Relaxed structures from a DFT study of an adlayer of dmbd on Al-terminated RuAl(100)

They can include metastable forms and reference structures, such as a clean host or a free molecule. Learned potentials proposed many of the starting structures, and made any amorphous part.

A slab (Al72C18H30Ru54), relaxed in rev-vdW-DF2 with the first 72 atoms held:
174
Lattice="12.6974 0 0 0 12.6974 0 0 0 27.5" pbc="T T F"
Al 0 0 6
Al 4.233 0 6
Al 8.465 0 6
Al 2.116 2.116 6
Al 6.349 2.116 6
Al 10.581 2.116 6
Al 0 4.233 6
Al 4.233 4.233 6
Al 8.465 4.233 6
Al 2.116 6.349 6
Al 6.349 6.349 6
Al 10.581 6.349 6
Al 0 8.465 6
Al 4.233 8.465 6
Al 8.465 8.465 6
Al 2.116 10.581 6
Al 6.349 10.581 6
Al 10.581 10.581 6
Ru 2.116 0 7.496
Ru 6.349 0 7.496
Ru 10.581 0 7.496
Ru 0 2.116 7.496
Ru 4.233 2.116 7.496
Ru 8.465 2.116 7.496
Ru 2.116 4.233 7.496
Ru 6.349 4.233 7.496
Ru 10.581 4.233 7.496
Ru 0 6.349 7.496
Ru 4.233 6.349 7.496
Ru 8.465 6.349 7.496
Ru 2.116 8.465 7.496
Ru 6.349 8.465 7.496
Ru 10.581 8.465 7.496
Ru 0 10.581 7.496
Ru 4.233 10.581 7.496
Ru 8.465 10.581 7.496
Al 0 0 8.993
Al 4.233 0 8.993
Al 8.465 0 8.993
Al 2.116 2.116 8.993
Al 6.349 2.116 8.993
Al 10.581 2.116 8.993
Al 0 4.233 8.993
Al 4.233 4.233 8.993
Al 8.465 4.233 8.993
Al 2.116 6.349 8.993
Al 6.349 6.349 8.993
Al 10.581 6.349 8.993
Al 0 8.465 8.993
Al 4.233 8.465 8.993
Al 8.465 8.465 8.993
Al 2.116 10.581 8.993
Al 6.349 10.581 8.993
Al 10.581 10.581 8.993
Ru 2.116 0 10.489
Ru 6.349 0 10.489
Ru 10.581 0 10.489
Ru 0 2.116 10.489
Ru 4.233 2.116 10.489
Ru 8.465 2.116 10.489
Ru 2.116 4.233 10.489
Ru 6.349 4.233 10.489
Ru 10.581 4.233 10.489
Ru 0 6.349 10.489
Ru 4.233 6.349 10.489
Ru 8.465 6.349 10.489
Ru 2.116 8.465 10.489
Ru 6.349 8.465 10.489
Ru 10.581 8.465 10.489
Ru 0 10.581 10.489
Ru 4.233 10.581 10.489
Ru 8.465 10.581 10.489
Al 6.339 6.35 11.943
Al 0.011 0.002 11.97
Al 4.248 -0.001 11.963
Al 8.472 0.002 11.995
Al 2.098 2.129 11.971
Al 6.35 2.112 11.954
Al 10.58 2.115 11.981
Al 4.234 4.228 11.958
Al 8.475 4.233 11.966
Al 12.693 4.225 11.971
Al 2.107 6.338 11.96
Al 10.592 6.35 11.981
Al 4.239 8.469 11.957
Al 8.473 8.469 11.968
Al 12.688 8.473 11.967
Al 2.101 10.571 11.952
Al 6.353 10.584 11.955
Al 10.574 10.585 11.975
Ru 2.14 0.007 13.459
Ru 10.627 0.003 13.509
Ru 4.216 2.093 13.512
Ru 8.481 2.153 13.516
Ru 2.117 4.212 13.545
Ru 6.384 4.237 13.509
Ru 10.556 4.201 13.541
Ru 4.223 6.349 13.524
Ru 12.68 6.35 13.537
Ru 8.474 6.354 13.464
Ru 2.115 8.456 13.516
Ru 6.381 8.465 13.516
Ru 10.557 8.503 13.542
Ru 4.231 10.601 13.519
Ru 8.482 10.552 13.518
Ru 6.334 12.695 13.525
Ru 12.666 2.078 13.551
Ru 12.644 10.625 13.551
Al 6.358 2.117 14.729
Al 4.263 4.206 14.743
Al 6.369 6.349 14.726
Al 2.092 10.597 14.712
Al 6.37 10.582 14.747
Al 8.479 0.006 14.817
Al 12.668 4.2 14.752
Al 2.099 6.335 14.779
Al 4.256 8.487 14.752
Al 12.671 8.497 14.754
Al 2.107 2.07 14.875
Al 10.547 6.354 14.851
Al 0.105 0.016 15.032
Al 4.213 0.005 14.99
Al 10.52 2.038 15.034
Al 8.496 4.306 15.016
Al 8.497 8.408 15.014
Al 10.512 10.669 15.044
C 0.8 0.134 17
C 3.849 0.121 17.027
C 10.133 1.537 17.034
C 8.681 4.869 17.018
C 8.699 7.908 17.025
C 10.149 11.195 17.038
H 7.619 2.436 17.087
H 11.181 3.988 17.112
H 11.258 8.764 17.142
H 7.603 10.306 17.067
C 8.913 0.709 17.199
H 7.751 5.418 17.249
H 1.361 11.892 17.155
C 8.922 12.016 17.208
C 1.648 1.339 17.255
C 3.038 1.315 17.31
H 12.581 2.559 17.341
C 9.895 5.693 17.256
C 9.905 7.081 17.265
H 7.769 7.374 17.284
H 3.341 11.875 17.281
H 11.023 0.996 17.376
H 4.825 2.53 17.35
H 11.051 11.737 17.355
H 6.74 0.938 17.465
H 6.754 11.791 17.549
H 4.804 0.161 17.572
C 7.682 1.476 17.622
H 10.03 2.446 17.641
H 3.34 3.477 17.607
H 8.752 8.809 17.646
C 7.698 11.242 17.639
H 12.671 0.128 17.73
H 1.363 3.491 17.655
H 8.718 3.988 17.672
C 11.089 4.899 17.718
H 12.045 5.433 17.667
H 12.054 7.284 17.712
C 11.116 7.85 17.739
H 10.064 10.294 17.658
C 0.877 2.517 17.805
C 3.821 2.508 17.803
H 7.75 1.722 18.698
H 7.808 10.944 18.699
H 10.94 4.57 18.764
H 10.955 8.181 18.781
H 0.717 2.386 18.892
H 3.964 2.426 18.896

A slab (Al72C24H40Ru54), relaxed in rev-vdW-DF2 with the first 72 atoms held:
190
Lattice="12.6974 0 0 0 12.6974 0 0 0 27.5" pbc="T T F"
Al 0 0 6
Al 4.233 0 6
Al 8.465 0 6
Al 2.116 2.116 6
Al 6.349 2.116 6
Al 10.581 2.116 6
Al 0 4.233 6
Al 4.233 4.233 6
Al 8.465 4.233 6
Al 2.116 6.349 6
Al 6.349 6.349 6
Al 10.581 6.349 6
Al 0 8.465 6
Al 4.233 8.465 6
Al 8.465 8.465 6
Al 2.116 10.581 6
Al 6.349 10.581 6
Al 10.581 10.581 6
Ru 2.116 0 7.496
Ru 6.349 0 7.496
Ru 10.581 0 7.496
Ru 0 2.116 7.496
Ru 4.233 2.116 7.496
Ru 8.465 2.116 7.496
Ru 2.116 4.233 7.496
Ru 6.349 4.233 7.496
Ru 10.581 4.233 7.496
Ru 0 6.349 7.496
Ru 4.233 6.349 7.496
Ru 8.465 6.349 7.496
Ru 2.116 8.465 7.496
Ru 6.349 8.465 7.496
Ru 10.581 8.465 7.496
Ru 0 10.581 7.496
Ru 4.233 10.581 7.496
Ru 8.465 10.581 7.496
Al 0 0 8.993
Al 4.233 0 8.993
Al 8.465 0 8.993
Al 2.116 2.116 8.993
Al 6.349 2.116 8.993
Al 10.581 2.116 8.993
Al 0 4.233 8.993
Al 4.233 4.233 8.993
Al 8.465 4.233 8.993
Al 2.116 6.349 8.993
Al 6.349 6.349 8.993
Al 10.581 6.349 8.993
Al 0 8.465 8.993
Al 4.233 8.465 8.993
Al 8.465 8.465 8.993
Al 2.116 10.581 8.993
Al 6.349 10.581 8.993
Al 10.581 10.581 8.993
Ru 2.116 0 10.489
Ru 6.349 0 10.489
Ru 10.581 0 10.489
Ru 0 2.116 10.489
Ru 4.233 2.116 10.489
Ru 8.465 2.116 10.489
Ru 2.116 4.233 10.489
Ru 6.349 4.233 10.489
Ru 10.581 4.233 10.489
Ru 0 6.349 10.489
Ru 4.233 6.349 10.489
Ru 8.465 6.349 10.489
Ru 2.116 8.465 10.489
Ru 6.349 8.465 10.489
Ru 10.581 8.465 10.489
Ru 0 10.581 10.489
Ru 4.233 10.581 10.489
Ru 8.465 10.581 10.489
Al 0.016 0.004 11.965
Al 8.472 0.003 11.997
Al 2.098 2.129 11.97
Al 6.355 2.122 11.961
Al 10.579 2.114 11.977
Al 4.243 4.22 11.953
Al 8.475 4.241 11.969
Al 12.693 4.226 11.967
Al 2.094 6.335 11.968
Al 6.333 6.353 11.965
Al 10.574 6.351 11.997
Al 4.25 8.478 11.971
Al 8.467 8.463 11.977
Al 12.691 8.471 11.961
Al 2.105 10.568 11.953
Al 6.353 10.575 11.967
Al 10.571 10.589 11.969
Al 4.255 12.683 11.968
Ru 2.146 0.005 13.458
Ru 6.345 -0.001 13.533
Ru 10.634 0.009 13.507
Ru 4.221 2.082 13.493
Ru 12.671 2.075 13.543
Ru 8.485 2.158 13.519
Ru 2.115 4.229 13.526
Ru 10.559 4.204 13.52
Ru 6.402 4.283 13.534
Ru 0.004 6.348 13.533
Ru 4.203 6.353 13.458
Ru 8.412 6.357 13.507
Ru 2.128 8.43 13.493
Ru 6.375 8.424 13.543
Ru 10.561 8.507 13.519
Ru 4.233 10.577 13.526
Ru 8.487 10.552 13.52
Ru 12.644 10.631 13.534
Al 6.356 2.144 14.726
Al 4.257 4.218 14.694
Al 12.677 4.205 14.742
Al 12.69 8.493 14.725
Al 2.092 10.566 14.694
Al 6.369 10.554 14.742
Al 8.49 0.011 14.826
Al 10.556 6.359 14.826
Al 2.118 2.092 14.868
Al 4.231 8.441 14.868
Al 0.125 0.017 15.034
Al 10.538 2.053 15.025
Al 8.517 4.321 15.037
Al 2.127 6.334 14.982
Al 6.223 6.366 15.034
Al 8.508 8.402 15.025
Al 10.529 10.669 15.037
Al 4.221 12.683 14.982
C 0.847 0.137 16.994
C 3.893 0.107 17.021
C 10.206 1.571 17.032
C 8.815 4.88 17.03
C 2.457 6.455 17.021
C 5.503 6.486 16.995
C 8.841 7.92 17.032
C 10.231 11.229 17.029
H 7.673 2.456 17.113
H 11.309 3.991 17.059
H 4.941 5.545 17.138
H 11.369 8.808 17.116
H 7.74 10.338 17.061
H 1.409 11.893 17.137
C 8.993 0.746 17.221
C 1.704 1.34 17.244
C 10.039 5.705 17.216
C 10.054 7.094 17.22
C 4.645 7.689 17.245
C 9.008 12.054 17.216
H 11.104 1.027 17.347
C 3.092 1.302 17.311
H 4.87 2.534 17.311
H 12.641 2.56 17.349
H 7.904 5.425 17.309
H 2.974 5.519 17.282
H 7.944 7.376 17.348
C 3.256 7.651 17.312
H 1.479 8.883 17.309
H 6.404 8.91 17.349
H 11.143 11.773 17.309
H 3.376 11.868 17.282
H 4.858 0.139 17.549
H 6.826 0.954 17.548
H 12.204 5.445 17.548
H 1.492 6.486 17.55
H 12.222 7.305 17.535
H 6.842 11.792 17.541
H 10.124 2.481 17.639
C 11.247 4.918 17.646
H 8.924 8.829 17.639
C 7.799 11.266 17.645
H 0.037 0.129 17.743
C 7.766 1.506 17.663
H 1.422 3.493 17.656
H 3.388 3.452 17.673
H 8.883 3.992 17.672
H 6.313 6.478 17.743
C 11.282 7.854 17.66
H 2.96 9.8 17.677
H 4.926 9.842 17.658
H 10.163 10.341 17.672
C 0.939 2.517 17.805
C 3.887 2.484 17.808
C 2.461 8.831 17.808
C 5.41 8.866 17.806
H 7.865 1.775 18.732
H 11.14 4.61 18.703
H 11.19 8.114 18.732
H 7.904 10.963 18.704
H 0.786 2.383 18.893
H 4.083 2.363 18.889
H 2.262 8.708 18.889
H 5.564 8.731 18.893

A slab (Al72C24H40Ru54), relaxed in rev-vdW-DF2 with the first 72 atoms held:
190
Lattice="12.6974 0 0 0 12.6974 0 0 0 27.5" pbc="T T F"
Al 0 0 6
Al 4.233 0 6
Al 8.465 0 6
Al 2.116 2.116 6
Al 6.349 2.116 6
Al 10.581 2.116 6
Al 0 4.233 6
Al 4.233 4.233 6
Al 8.465 4.233 6
Al 2.116 6.349 6
Al 6.349 6.349 6
Al 10.581 6.349 6
Al 0 8.465 6
Al 4.233 8.465 6
Al 8.465 8.465 6
Al 2.116 10.581 6
Al 6.349 10.581 6
Al 10.581 10.581 6
Ru 2.116 0 7.496
Ru 6.349 0 7.496
Ru 10.581 0 7.496
Ru 0 2.116 7.496
Ru 4.233 2.116 7.496
Ru 8.465 2.116 7.496
Ru 2.116 4.233 7.496
Ru 6.349 4.233 7.496
Ru 10.581 4.233 7.496
Ru 0 6.349 7.496
Ru 4.233 6.349 7.496
Ru 8.465 6.349 7.496
Ru 2.116 8.465 7.496
Ru 6.349 8.465 7.496
Ru 10.581 8.465 7.496
Ru 0 10.581 7.496
Ru 4.233 10.581 7.496
Ru 8.465 10.581 7.496
Al 0 0 8.993
Al 4.233 0 8.993
Al 8.465 0 8.993
Al 2.116 2.116 8.993
Al 6.349 2.116 8.993
Al 10.581 2.116 8.993
Al 0 4.233 8.993
Al 4.233 4.233 8.993
Al 8.465 4.233 8.993
Al 2.116 6.349 8.993
Al 6.349 6.349 8.993
Al 10.581 6.349 8.993
Al 0 8.465 8.993
Al 4.233 8.465 8.993
Al 8.465 8.465 8.993
Al 2.116 10.581 8.993
Al 6.349 10.581 8.993
Al 10.581 10.581 8.993
Ru 2.116 0 10.489
Ru 6.349 0 10.489
Ru 10.581 0 10.489
Ru 0 2.116 10.489
Ru 4.233 2.116 10.489
Ru 8.465 2.116 10.489
Ru 2.116 4.233 10.489
Ru 6.349 4.233 10.489
Ru 10.581 4.233 10.489
Ru 0 6.349 10.489
Ru 4.233 6.349 10.489
Ru 8.465 6.349 10.489
Ru 2.116 8.465 10.489
Ru 6.349 8.465 10.489
Ru 10.581 8.465 10.489
Ru 0 10.581 10.489
Ru 4.233 10.581 10.489
Ru 8.465 10.581 10.489
Al 2.116 2.126 11.954
Al 6.354 2.125 11.956
Al 10.581 2.117 11.953
Al 4.242 4.221 11.95
Al 8.467 4.231 11.963
Al 12.695 4.232 11.957
Al 2.091 6.336 11.969
Al 6.331 6.378 11.983
Al 10.568 6.37 11.988
Al 8.454 8.447 11.987
Al 4.255 8.485 11.983
Al 12.69 8.47 11.965
Al 2.125 10.565 11.964
Al 6.356 10.574 11.989
Al 10.578 10.587 11.969
Al 0.005 12.691 11.963
Al 4.242 12.672 11.972
Al 8.47 12.695 11.991
Ru 2.133 0 13.458
Ru 0.025 2.08 13.505
Ru 4.219 2.074 13.489
Ru 8.468 2.145 13.522
Ru 2.113 4.223 13.522
Ru 6.39 4.282 13.527
Ru 10.557 4.256 13.494
Ru 8.402 6.333 13.513
Ru 12.689 6.349 13.534
Ru 4.2 6.358 13.456
Ru 2.132 8.429 13.5
Ru 10.547 8.506 13.53
Ru 8.477 10.541 13.504
Ru 12.655 10.615 13.534
Ru 6.334 12.687 13.508
Ru 10.623 12.688 13.509
Ru 6.372 8.488 13.599
Ru 4.299 10.576 13.576
Al 6.338 2.13 14.72
Al 10.597 2.12 14.718
Al 4.252 4.215 14.689
Al 12.674 4.207 14.73
Al 12.686 8.489 14.734
Al 2.122 10.565 14.688
Al 8.48 0.003 14.814
Al 2.133 2.083 14.871
Al 10.539 6.371 14.852
Al 4.229 8.438 14.907
Al 8.488 4.274 15.025
Al 2.113 6.322 14.967
Al 6.206 6.374 15.032
Al 8.484 8.375 15.037
Al 10.516 10.649 15.031
Al 0.092 12.695 15.01
Al 4.204 12.677 14.992
Al 6.469 10.65 15.062
C 3.746 0.044 17.013
C 0.722 0.067 16.994
H 6.209 0.945 17.009
H 10.985 0.94 17.004
C 8.709 4.711 17.049
H 4.853 5.4 17.025
C 5.428 6.344 16.988
C 2.379 6.355 17.002
C 8.745 7.766 17.009
C 7.065 11.121 17.018
C 10.12 11.09 17.042
H 1.279 11.82 17.118
H 2.87 5.399 17.243
C 9.954 6.923 17.22
H 7.836 7.199 17.242
H 11.267 8.645 17.215
H 3.187 11.806 17.174
C 7.911 12.339 17.164
C 9.302 12.312 17.211
C 2.95 1.24 17.326
C 1.562 1.262 17.285
H 12.529 2.511 17.254
H 4.668 2.557 17.264
H 7.777 5.222 17.32
C 9.912 5.534 17.28
C 4.581 7.529 17.325
H 11.019 3.71 17.435
H 12.076 5.141 17.407
C 3.193 7.523 17.355
H 1.43 8.771 17.371
H 7.606 10.236 17.376
H 9.602 10.207 17.435
H 7.685 1.825 17.451
H 9.505 1.78 17.533
H 1.397 6.387 17.499
H 4.65 0.004 17.633
C 10.07 0.846 17.61
C 7.148 0.878 17.58
H 8.772 3.775 17.626
H 12.111 7.128 17.616
H 6.342 8.735 17.586
H 6.16 11.236 17.632
H 11.085 11.193 17.561
H 12.582 0.033 17.705
C 11.166 7.674 17.727
H 8.779 8.618 17.705
C 0.771 2.428 17.815
H 1.281 3.399 17.757
C 11.107 4.754 17.758
H 6.215 6.252 17.756
H 2.913 9.666 17.776
C 3.751 2.404 17.857
H 3.207 3.355 17.884
C 2.406 8.698 17.881
C 5.346 8.624 18.023
H 4.854 9.602 18.002
H 6.857 0.797 18.644
H 10.409 0.745 18.659
H 11.036 7.899 18.802
H 4.078 2.178 18.888
H 0.498 2.251 18.873
H 11.139 4.751 18.864
H 2.192 8.55 18.956
H 5.49 8.345 19.084

A slab (Al72C24H40Ru54), relaxed in rev-vdW-DF2 with the first 72 atoms held:
190
Lattice="12.6974 0 0 0 12.6974 0 0 0 27.5" pbc="T T F"
Al 0 0 6
Al 4.233 0 6
Al 8.465 0 6
Al 2.116 2.116 6
Al 6.349 2.116 6
Al 10.581 2.116 6
Al 0 4.233 6
Al 4.233 4.233 6
Al 8.465 4.233 6
Al 2.116 6.349 6
Al 6.349 6.349 6
Al 10.581 6.349 6
Al 0 8.465 6
Al 4.233 8.465 6
Al 8.465 8.465 6
Al 2.116 10.581 6
Al 6.349 10.581 6
Al 10.581 10.581 6
Ru 2.116 0 7.496
Ru 6.349 0 7.496
Ru 10.581 0 7.496
Ru 0 2.116 7.496
Ru 4.233 2.116 7.496
Ru 8.465 2.116 7.496
Ru 2.116 4.233 7.496
Ru 6.349 4.233 7.496
Ru 10.581 4.233 7.496
Ru 0 6.349 7.496
Ru 4.233 6.349 7.496
Ru 8.465 6.349 7.496
Ru 2.116 8.465 7.496
Ru 6.349 8.465 7.496
Ru 10.581 8.465 7.496
Ru 0 10.581 7.496
Ru 4.233 10.581 7.496
Ru 8.465 10.581 7.496
Al 0 0 8.993
Al 4.233 0 8.993
Al 8.465 0 8.993
Al 2.116 2.116 8.993
Al 6.349 2.116 8.993
Al 10.581 2.116 8.993
Al 0 4.233 8.993
Al 4.233 4.233 8.993
Al 8.465 4.233 8.993
Al 2.116 6.349 8.993
Al 6.349 6.349 8.993
Al 10.581 6.349 8.993
Al 0 8.465 8.993
Al 4.233 8.465 8.993
Al 8.465 8.465 8.993
Al 2.116 10.581 8.993
Al 6.349 10.581 8.993
Al 10.581 10.581 8.993
Ru 2.116 0 10.489
Ru 6.349 0 10.489
Ru 10.581 0 10.489
Ru 0 2.116 10.489
Ru 4.233 2.116 10.489
Ru 8.465 2.116 10.489
Ru 2.116 4.233 10.489
Ru 6.349 4.233 10.489
Ru 10.581 4.233 10.489
Ru 0 6.349 10.489
Ru 4.233 6.349 10.489
Ru 8.465 6.349 10.489
Ru 2.116 8.465 10.489
Ru 6.349 8.465 10.489
Ru 10.581 8.465 10.489
Ru 0 10.581 10.489
Ru 4.233 10.581 10.489
Ru 8.465 10.581 10.489
Al 4.248 0.001 11.961
Al 2.118 2.132 11.971
Al 6.341 2.12 11.972
Al 10.571 2.111 11.953
Al 0.02 4.238 11.961
Al 4.243 4.228 11.978
Al 8.449 4.22 11.978
Al 2.099 6.349 11.994
Al 6.333 6.348 11.963
Al 10.591 6.352 11.958
Al 0.005 8.463 11.96
Al 4.235 8.465 11.969
Al 8.464 8.479 11.974
Al 2.131 10.569 11.981
Al 6.346 10.579 11.975
Al 10.565 10.583 11.967
Al 8.483 12.694 11.994
Al 12.688 12.693 11.958
Ru 2.121 0 13.463
Ru 0.021 2.097 13.477
Ru 4.188 2.149 13.521
Ru 8.453 2.132 13.535
Ru 10.567 4.251 13.476
Ru 0.004 6.349 13.527
Ru 4.19 6.315 13.49
Ru 8.46 6.34 13.463
Ru 10.551 8.446 13.497
Ru 2.127 8.481 13.542
Ru 6.385 8.5 13.516
Ru 0.021 10.599 13.495
Ru 4.241 10.581 13.54
Ru 6.391 12.668 13.485
Ru 10.579 12.694 13.526
Ru 2.159 4.225 13.564
Ru 6.35 4.231 13.555
Ru 8.423 10.57 13.573
Al 4.269 0.027 14.729
Al 10.596 2.134 14.718
Al 0.006 4.215 14.722
Al 6.31 6.375 14.733
Al 12.681 8.483 14.73
Al 10.576 10.563 14.735
Al 6.315 2.077 14.765
Al 4.266 8.429 14.76
Al 10.561 6.341 14.868
Al 0.021 12.694 14.867
Al 8.469 0.022 15.016
Al 2.079 2.059 15.008
Al 8.489 4.274 15
Al 2.114 6.367 15.021
Al 8.47 8.394 15.004
Al 2.122 10.63 14.989
Al 4.256 4.24 15.073
Al 6.324 10.602 15.074
C 1.812 1.558 16.995
C 8.845 4.701 16.979
C 8.544 7.761 16.992
C 1.977 11.184 16.976
C 8.443 0.115 17.051
C 4.074 4.25 17.124
C 2.154 6.426 17.061
H 7.645 7.136 17.111
C 6.503 10.658 17.13
H 2.887 11.774 17.141
C 0.662 0.643 17.236
H 11.916 2.242 17.183
H 11.476 4.126 17.158
C 9.963 5.66 17.218
H 9.118 0.941 17.331
H 2.772 1.115 17.314
H 3.022 3.958 17.271
C 9.798 7.041 17.269
H 7.558 10.37 17.267
C 0.75 11.952 17.254
H 7.898 5.106 17.36
H 1.684 5.471 17.368
H 1.478 7.245 17.366
H 12.432 10.078 17.395
H 8.919 11.864 17.376
H 4.702 3.439 17.525
H 9.052 3.758 17.514
H 11.906 7.659 17.484
H 10.698 8.969 17.501
H 5.878 9.851 17.546
H 11.307 11.456 17.495
H 1.665 2.483 17.577
H 3.503 8.752 17.618
H 2.014 10.285 17.611
C 7.115 0.3 17.689
H 7.185 2.46 17.692
C 11.23 5.03 17.741
H 12.109 5.685 17.734
C 3.489 6.596 17.69
H 8.45 8.636 17.653
H 11.223 0.713 17.776
C 12.127 1.331 17.768
C 4.377 5.553 17.762
C 10.889 7.933 17.807
C 12.314 11.103 17.769
C 6.215 11.965 17.767
C 3.745 7.936 18.324
C 6.888 1.629 18.358
H 6.314 4.812 18.363
H 4.32 11.203 18.485
H 4.425 0.278 18.565
C 5.605 5.604 18.636
H 6.14 6.564 18.62
H 5.848 1.798 18.664
H 4.78 8.079 18.656
C 5.002 12.044 18.664
H 12.316 1.669 18.804
H 11.069 4.688 18.781
H 10.883 7.909 18.912
H 12.352 11.053 18.873
H 3.084 8.093 19.198
H 7.524 1.73 19.259
H 5.323 5.412 19.688
H 5.312 11.977 19.723

A slab (Al72C24H40Ru54), relaxed in rev-vdW-DF2 with the first 72 atoms held:
190
Lattice="12.6974 0 0 0 12.6974 0 0 0 27.5" pbc="T T F"
Al 0 0 6
Al 4.233 0 6
Al 8.465 0 6
Al 2.116 2.116 6
Al 6.349 2.116 6
Al 10.581 2.116 6
Al 0 4.233 6
Al 4.233 4.233 6
Al 8.465 4.233 6
Al 2.116 6.349 6
Al 6.349 6.349 6
Al 10.581 6.349 6
Al 0 8.465 6
Al 4.233 8.465 6
Al 8.465 8.465 6
Al 2.116 10.581 6
Al 6.349 10.581 6
Al 10.581 10.581 6
Ru 2.116 0 7.496
Ru 6.349 0 7.496
Ru 10.581 0 7.496
Ru 0 2.116 7.496
Ru 4.233 2.116 7.496
Ru 8.465 2.116 7.496
Ru 2.116 4.233 7.496
Ru 6.349 4.233 7.496
Ru 10.581 4.233 7.496
Ru 0 6.349 7.496
Ru 4.233 6.349 7.496
Ru 8.465 6.349 7.496
Ru 2.116 8.465 7.496
Ru 6.349 8.465 7.496
Ru 10.581 8.465 7.496
Ru 0 10.581 7.496
Ru 4.233 10.581 7.496
Ru 8.465 10.581 7.496
Al 0 0 8.993
Al 4.233 0 8.993
Al 8.465 0 8.993
Al 2.116 2.116 8.993
Al 6.349 2.116 8.993
Al 10.581 2.116 8.993
Al 0 4.233 8.993
Al 4.233 4.233 8.993
Al 8.465 4.233 8.993
Al 2.116 6.349 8.993
Al 6.349 6.349 8.993
Al 10.581 6.349 8.993
Al 0 8.465 8.993
Al 4.233 8.465 8.993
Al 8.465 8.465 8.993
Al 2.116 10.581 8.993
Al 6.349 10.581 8.993
Al 10.581 10.581 8.993
Ru 2.116 0 10.489
Ru 6.349 0 10.489
Ru 10.581 0 10.489
Ru 0 2.116 10.489
Ru 4.233 2.116 10.489
Ru 8.465 2.116 10.489
Ru 2.116 4.233 10.489
Ru 6.349 4.233 10.489
Ru 10.581 4.233 10.489
Ru 0 6.349 10.489
Ru 4.233 6.349 10.489
Ru 8.465 6.349 10.489
Ru 2.116 8.465 10.489
Ru 6.349 8.465 10.489
Ru 10.581 8.465 10.489
Ru 0 10.581 10.489
Ru 4.233 10.581 10.489
Ru 8.465 10.581 10.489
Al 4.247 0.002 11.961
Al 2.118 2.132 11.971
Al 6.341 2.12 11.972
Al 10.571 2.111 11.953
Al 0.02 4.238 11.961
Al 4.243 4.229 11.978
Al 8.449 4.22 11.978
Al 2.099 6.35 11.994
Al 6.333 6.348 11.963
Al 10.591 6.352 11.958
Al 0.005 8.463 11.959
Al 4.235 8.465 11.97
Al 8.463 8.479 11.974
Al 2.131 10.57 11.981
Al 6.345 10.579 11.975
Al 10.565 10.582 11.967
Al 8.483 12.694 11.994
Al 12.688 12.693 11.958
Ru 2.12 0.001 13.463
Ru 0.022 2.097 13.477
Ru 8.453 2.133 13.535
Ru 4.189 2.151 13.521
Ru 10.567 4.251 13.475
Ru 0.003 6.349 13.526
Ru 4.19 6.316 13.489
Ru 8.46 6.341 13.463
Ru 10.551 8.446 13.497
Ru 2.127 8.482 13.542
Ru 6.384 8.501 13.516
Ru 0.021 10.599 13.494
Ru 4.24 10.581 13.541
Ru 6.391 12.668 13.485
Ru 10.579 12.694 13.526
Ru 2.159 4.225 13.565
Ru 6.351 4.231 13.555
Ru 8.422 10.57 13.573
Al 4.269 0.028 14.729
Al 10.596 2.135 14.717
Al 0.006 4.215 14.722
Al 6.311 6.375 14.732
Al 12.681 8.483 14.729
Al 10.576 10.564 14.735
Al 6.316 2.077 14.766
Al 4.265 8.429 14.761
Al 10.561 6.341 14.868
Al 0.02 12.695 14.867
Al 8.47 0.022 15.015
Al 2.081 2.06 15.007
Al 8.491 4.275 15.001
Al 2.113 6.368 15.021
Al 8.468 8.395 15.003
Al 2.12 10.631 14.991
Al 4.257 4.242 15.074
Al 6.323 10.604 15.075
C 8.447 0.112 17.05
C 1.821 1.559 16.996
C 8.858 4.702 16.978
C 8.536 7.76 16.993
C 1.963 11.183 16.977
C 4.082 4.259 17.125
C 2.151 6.425 17.06
H 7.641 7.127 17.104
C 6.493 10.668 17.131
C 0.666 0.653 17.239
H 11.933 2.263 17.179
H 11.497 4.15 17.16
C 9.97 5.671 17.214
H 2.877 11.764 17.151
H 9.129 0.932 17.331
H 2.779 1.107 17.306
H 3.032 3.961 17.277
C 9.793 7.05 17.272
H 7.545 10.371 17.275
C 0.741 11.961 17.25
H 7.911 5.097 17.37
H 1.687 5.466 17.367
H 1.47 7.239 17.366
H 12.394 10.102 17.362
H 8.916 11.856 17.374
H 4.718 3.454 17.526
H 9.077 3.76 17.508
H 11.893 7.697 17.468
H 10.667 8.987 17.541
H 5.86 9.868 17.547
H 11.293 11.493 17.509
H 1.685 2.483 17.581
H 3.485 8.76 17.616
H 1.988 10.282 17.611
C 7.121 0.307 17.687
H 7.208 2.466 17.69
C 11.242 5.052 17.74
H 12.115 5.716 17.733
C 3.485 6.603 17.688
H 8.431 8.634 17.653
H 11.227 0.743 17.779
C 12.137 1.354 17.768
C 4.379 5.565 17.761
C 10.878 7.946 17.815
C 12.297 11.119 17.761
C 6.213 11.979 17.766
C 3.733 7.945 18.322
C 6.904 1.638 18.355
H 6.323 4.839 18.359
H 4.316 11.229 18.491
H 4.426 0.305 18.553
C 5.607 5.624 18.634
H 6.134 6.589 18.62
H 5.865 1.815 18.66
H 4.768 8.095 18.653
C 5 12.069 18.661
H 12.329 1.695 18.802
H 11.082 4.711 18.78
H 10.893 7.893 18.919
H 12.351 11.042 18.863
H 3.071 8.098 19.196
H 7.539 1.733 19.257
H 5.327 5.427 19.686
H 5.309 12.013 19.722
